Relaxed structures: P-6m2 TaN(10-10) on P-3m1 CaMg2Bi2(0001)

14 cells of TaN(10-10) on 6 of CaMg2Bi2(0001), with [1-211] along [11-20]; the film is strained by +2.6% and −4.0% in the plane and +0.2% along its normal. The learned potential PET-MAD placed the film on the substrate, for up to three pairs of terminations. DFT then relaxed up to 6 Å on each side of the interface, with the rest of the substrate held and the rest of the film rigid, and the same atoms of each slab alone.

The interface (36 Bi, 18 Ca, 36 Mg, 70 N and 70 Ta atoms), relaxed in r2SCAN+rVV10:
230
Lattice="-9.4682 0 0 2.367 -12.2996 0 0 0 48" pbc="T T F"
Mg -4.735 -10.929 7.168
Mg -0.001 -10.929 7.168
Mg -7.102 -6.829 7.168
Mg -2.368 -6.829 7.168
Mg -4.735 -2.73 7.168
Mg -0.001 -2.73 7.168
Bi -7.1 -9.564 7.787
Bi -2.366 -9.564 7.787
Bi -4.733 -5.464 7.787
Bi 0.001 -5.464 7.787
Bi -7.1 -1.364 7.787
Bi -2.366 -1.364 7.787
Ca -7.096 -12.298 9.755
Ca -2.362 -12.298 9.755
Ca -4.729 -8.198 9.755
Ca 0.005 -8.198 9.755
Ca -7.096 -4.098 9.755
Ca -2.362 -4.098 9.755
Bi -4.734 -10.933 11.615
Bi 0 -10.933 11.615
Bi -7.101 -6.833 11.615
Bi -2.367 -6.833 11.615
Bi -4.734 -2.733 11.615
Bi 0 -2.733 11.615
Mg -7.101 -9.566 12.608
Mg -2.367 -9.566 12.608
Mg -4.734 -5.466 12.608
Mg 0 -5.466 12.608
Mg -7.101 -1.367 12.608
Mg -2.367 -1.367 12.608
Mg -4.734 -10.933 14.577
Mg 0 -10.933 14.577
Mg -7.101 -6.833 14.577
Mg -2.367 -6.833 14.577
Mg -4.734 -2.733 14.577
Mg 0 -2.733 14.577
Bi -7.101 -9.566 15.57
Bi -2.367 -9.566 15.57
Bi -4.734 -5.466 15.57
Bi 0 -5.466 15.57
Bi -7.101 -1.367 15.57
Bi -2.367 -1.367 15.57
Ca -4.734 -8.2 17.418
Ca 0 -8.2 17.418
Ca -7.101 -4.1 17.418
Ca -2.367 -4.1 17.418
Ca -4.734 0 17.418
Ca 0 0 17.418
Bi -4.734 -10.933 19.266
Bi 0 -10.933 19.266
Bi -7.101 -6.833 19.266
Bi -2.367 -6.833 19.266
Bi -4.734 -2.733 19.266
Bi 0 -2.733 19.266
Mg -7.101 -9.566 20.259
Mg -2.367 -9.566 20.259
Mg -4.734 -5.466 20.259
Mg 0 -5.466 20.259
Mg -7.101 -1.367 20.259
Mg -2.367 -1.367 20.259
Mg -4.734 -10.933 22.228
Mg 0 -10.933 22.228
Mg -7.101 -6.833 22.228
Mg -2.367 -6.833 22.228
Mg -4.734 -2.733 22.228
Mg 0 -2.733 22.228
Bi -7.104 -9.559 23.182
Bi -2.368 -9.567 23.205
Bi -4.709 -5.47 23.193
Bi -0.007 -5.473 23.201
Bi -7.078 -1.357 23.195
Bi -2.385 -1.367 23.206
Ca 2.336 -12.278 25.002
Ca -4.706 -8.193 25.039
Ca -7.015 -4.092 24.99
Ca -2.337 -12.258 25.133
Ca -0.04 -8.251 25.079
Ca -2.386 -4.101 25.105
Bi -7.134 -6.894 26.597
Bi 0.095 -2.767 26.586
Bi -4.823 -10.96 26.703
Bi 0.027 -10.887 26.976
Bi -4.638 -2.656 27.01
Bi -2.277 -6.727 27.078
Mg -5.029 -5.519 27.839
Mg -2.694 -9.512 27.898
Mg 0.411 -5.29 27.895
Mg -7.208 -1.424 27.918
Mg -1.917 -1.304 27.908
Mg -6.927 -9.493 28.009
N -5.548 -5.736 29.934
N -8.51 -4.883 29.934
N -7.601 -2.203 29.944
N -1.099 -1.343 29.946
N -7.271 -10.988 30.004
N -3.515 -9.274 29.955
N -6.455 -8.432 29.952
N -4.41 -11.936 30.058
N -0.74 -10.122 30.074
N 0.146 -7.503 30.06
N -2.743 -6.625 30.101
N -1.895 -3.992 30.066
N -4.755 -3.13 30.108
N -3.91 -0.481 30.068
Ta -7.466 -6.641 30.617
Ta -0.048 -3.107 30.618
Ta 0.298 -11.883 30.655
Ta -2.546 -11.038 30.715
Ta -5.415 -10.158 30.668
Ta 1.141 -9.256 30.703
Ta -1.692 -8.382 30.712
Ta -4.568 -7.514 30.661
Ta -0.889 -5.75 30.699
Ta -3.715 -4.868 30.723
Ta -6.607 -3.981 30.652
Ta -2.919 -2.239 30.716
Ta -5.75 -1.353 30.714
Ta -8.652 -0.458 30.67
N -5.857 -11.46 32.399
N 0.743 -10.581 32.403
N -2.14 -9.697 32.421
N -5.004 -8.825 32.379
N -7.872 -7.941 32.389
N -1.283 -7.063 32.424
N -4.176 -6.189 32.409
N -7.037 -5.311 32.355
N -0.435 -4.426 32.386
N -3.313 -3.552 32.435
N -6.207 -2.677 32.404
N -9.073 -1.796 32.364
N -2.467 -0.912 32.404
N -5.346 -0.04 32.429
Ta -6.862 -9.702 33.244
Ta -3.156 -7.942 33.249
Ta -6.026 -7.066 33.228
Ta 0.581 -6.187 33.237
Ta -5.187 -4.43 33.247
Ta -8.056 -3.552 33.225
Ta -1.449 -2.673 33.243
Ta -7.213 -0.917 33.247
Ta -0.612 -0.037 33.238
Ta -1.117 -11.458 33.253
Ta -3.998 -10.579 33.251
Ta -0.271 -8.822 33.255
Ta -2.3 -5.308 33.259
Ta -4.332 -1.794 33.262
N -4.416 -11.897 34.953
N -7.29 -11.019 34.953
N -0.697 -10.14 34.953
N -3.571 -9.262 34.953
N -6.445 -8.383 34.953
N 0.149 -7.505 34.953
N -2.725 -6.626 34.953
N -5.6 -5.748 34.953
N -8.474 -4.869 34.953
N -1.88 -3.991 34.953
N -4.754 -3.112 34.953
N -7.629 -2.233 34.953
N -1.035 -1.355 34.953
N -3.909 -0.476 34.953
Ta 0.315 -11.897 35.796
Ta -2.559 -11.019 35.796
Ta -5.433 -10.14 35.796
Ta 1.161 -9.262 35.796
Ta -1.714 -8.383 35.796
Ta -4.588 -7.505 35.796
Ta -7.462 -6.626 35.796
Ta -0.868 -5.747 35.796
Ta -3.743 -4.869 35.796
Ta -6.617 -3.991 35.796
Ta -0.023 -3.112 35.796
Ta -2.897 -2.233 35.796
Ta -5.771 -1.355 35.796
Ta -8.646 -0.476 35.796
N -5.857 -11.458 37.489
N 0.737 -10.579 37.489
N -2.137 -9.701 37.489
N -5.011 -8.822 37.489
N -7.886 -7.944 37.489
N -1.292 -7.065 37.489
N -4.166 -6.187 37.489
N -7.04 -5.308 37.489
N -0.446 -4.43 37.489
N -3.321 -3.551 37.489
N -6.195 -2.673 37.489
N -9.069 -1.794 37.489
N -2.475 -0.916 37.489
N -5.35 -0.037 37.489
Ta -1.122 -11.458 38.333
Ta -3.996 -10.58 38.333
Ta -6.87 -9.701 38.333
Ta -0.276 -8.822 38.333
Ta -3.15 -7.944 38.333
Ta -6.025 -7.066 38.333
Ta 0.569 -6.187 38.333
Ta -2.305 -5.308 38.333
Ta -5.179 -4.43 38.333
Ta -8.054 -3.551 38.333
Ta -1.46 -2.673 38.333
Ta -4.334 -1.794 38.333
Ta -7.208 -0.916 38.333
Ta -0.614 -0.037 38.333
N -4.42 -11.898 40.031
N -7.294 -11.02 40.031
N -0.7 -10.141 40.031
N -3.574 -9.263 40.031
N -6.449 -8.384 40.031
N 0.145 -7.506 40.031
N -2.729 -6.627 40.031
N -5.603 -5.748 40.031
N -8.478 -4.87 40.031
N -1.884 -3.991 40.031
N -4.758 -3.113 40.031
N -7.632 -2.234 40.031
N -1.038 -1.356 40.031
N -3.913 -0.477 40.031
Ta 0.315 -11.895 40.862
Ta -2.559 -11.017 40.862
Ta -5.434 -10.138 40.862
Ta 1.16 -9.26 40.862
Ta -1.714 -8.381 40.862
Ta -4.588 -7.503 40.862
Ta -7.463 -6.624 40.862
Ta -0.868 -5.745 40.862
Ta -3.743 -4.867 40.862
Ta -6.617 -3.989 40.862
Ta -0.023 -3.11 40.862
Ta -2.897 -2.231 40.862
Ta -5.772 -1.353 40.862
Ta -8.646 -0.474 40.862

The strained slab of P-6m2 TaN(10-10) alone (70 N and 70 Ta atoms), relaxed in r2SCAN+rVV10:
140
Lattice="-9.4682 0 0 2.367 -12.2996 0 0 0 24" pbc="T T F"
N -4.406 -11.888 6.606
N -7.28 -11.01 6.606
N -0.686 -10.131 6.606
N -3.561 -9.253 6.606
N -6.435 -8.374 6.606
N 0.159 -7.495 6.607
N -2.715 -6.617 6.606
N -5.59 -5.738 6.606
N -8.464 -4.859 6.606
N -1.87 -3.981 6.606
N -4.744 -3.103 6.606
N -7.618 -2.224 6.606
N -1.024 -1.345 6.606
N -3.899 -0.467 6.606
Ta 0.328 -11.888 7.204
Ta -2.546 -11.009 7.204
Ta -5.42 -10.131 7.204
Ta 1.174 -9.252 7.204
Ta -1.7 -8.374 7.204
Ta -4.575 -7.495 7.204
Ta -7.449 -6.616 7.204
Ta -0.855 -5.738 7.204
Ta -3.729 -4.86 7.204
Ta -6.604 -3.981 7.204
Ta -0.01 -3.102 7.204
Ta -2.884 -2.224 7.204
Ta -5.759 -1.345 7.204
Ta -8.633 -0.467 7.204
N -5.843 -11.449 8.957
N 0.751 -10.57 8.957
N -2.123 -9.692 8.957
N -4.997 -8.813 8.957
N -7.872 -7.934 8.957
N -1.278 -7.056 8.957
N -4.152 -6.178 8.957
N -7.026 -5.299 8.957
N -0.432 -4.42 8.957
N -3.307 -3.542 8.957
N -6.181 -2.663 8.957
N -9.055 -1.785 8.957
N -2.461 -0.906 8.957
N -5.336 -0.028 8.957
Ta -1.109 -11.449 9.794
Ta -3.983 -10.57 9.794
Ta -6.857 -9.692 9.794
Ta -0.263 -8.813 9.794
Ta -3.138 -7.935 9.794
Ta -6.012 -7.056 9.794
Ta 0.582 -6.178 9.794
Ta -2.292 -5.299 9.794
Ta -5.167 -4.42 9.794
Ta -8.041 -3.542 9.794
Ta -1.447 -2.663 9.794
Ta -4.321 -1.785 9.794
Ta -7.196 -0.906 9.794
Ta -0.601 -0.028 9.794
N -4.406 -11.888 11.503
N -7.28 -11.009 11.503
N -0.686 -10.131 11.503
N -3.56 -9.252 11.503
N -6.435 -8.374 11.503
N 0.159 -7.495 11.503
N -2.715 -6.617 11.503
N -5.589 -5.738 11.503
N -8.464 -4.86 11.503
N -1.87 -3.981 11.503
N -4.744 -3.103 11.503
N -7.618 -2.224 11.503
N -1.024 -1.345 11.503
N -3.898 -0.467 11.503
Ta 0.326 -11.888 12.346
Ta -2.549 -11.009 12.346
Ta -5.423 -10.131 12.346
Ta 1.171 -9.252 12.346
Ta -1.703 -8.374 12.346
Ta -4.577 -7.495 12.346
Ta -7.452 -6.617 12.346
Ta -0.858 -5.738 12.346
Ta -3.732 -4.859 12.346
Ta -6.606 -3.981 12.346
Ta -0.012 -3.102 12.346
Ta -2.887 -2.224 12.346
Ta -5.761 -1.345 12.346
Ta -8.635 -0.467 12.346
N -5.846 -11.448 14.039
N 0.747 -10.57 14.039
N -2.127 -9.691 14.039
N -5.001 -8.813 14.039
N -7.875 -7.934 14.039
N -1.281 -7.056 14.039
N -4.156 -6.177 14.039
N -7.03 -5.299 14.039
N -0.436 -4.42 14.039
N -3.31 -3.542 14.039
N -6.185 -2.663 14.039
N -9.059 -1.785 14.039
N -2.465 -0.906 14.039
N -5.339 -0.027 14.039
Ta -1.111 -11.449 14.883
Ta -3.986 -10.57 14.883
Ta -6.86 -9.692 14.883
Ta -0.266 -8.813 14.883
Ta -3.14 -7.934 14.883
Ta -6.014 -7.056 14.883
Ta 0.58 -6.177 14.883
Ta -2.295 -5.299 14.883
Ta -5.169 -4.42 14.883
Ta -8.043 -3.542 14.883
Ta -1.449 -2.663 14.883
Ta -4.324 -1.785 14.883
Ta -7.198 -0.906 14.883
Ta -0.604 -0.028 14.883
N -4.409 -11.889 16.581
N -7.284 -11.01 16.581
N -0.69 -10.132 16.581
N -3.564 -9.253 16.581
N -6.438 -8.375 16.581
N 0.156 -7.496 16.581
N -2.719 -6.618 16.581
N -5.593 -5.739 16.581
N -8.467 -4.861 16.581
N -1.873 -3.982 16.581
N -4.747 -3.103 16.581
N -7.622 -2.225 16.581
N -1.028 -1.346 16.581
N -3.902 -0.468 16.581
Ta 0.325 -11.886 17.412
Ta -2.549 -11.007 17.412
Ta -5.423 -10.129 17.412
Ta 1.171 -9.25 17.412
Ta -1.704 -8.372 17.412
Ta -4.578 -7.493 17.412
Ta -7.452 -6.615 17.412
Ta -0.858 -5.736 17.412
Ta -3.732 -4.857 17.412
Ta -6.607 -3.979 17.412
Ta -0.013 -3.1 17.412
Ta -2.887 -2.222 17.412
Ta -5.761 -1.343 17.412
Ta -8.636 -0.465 17.412
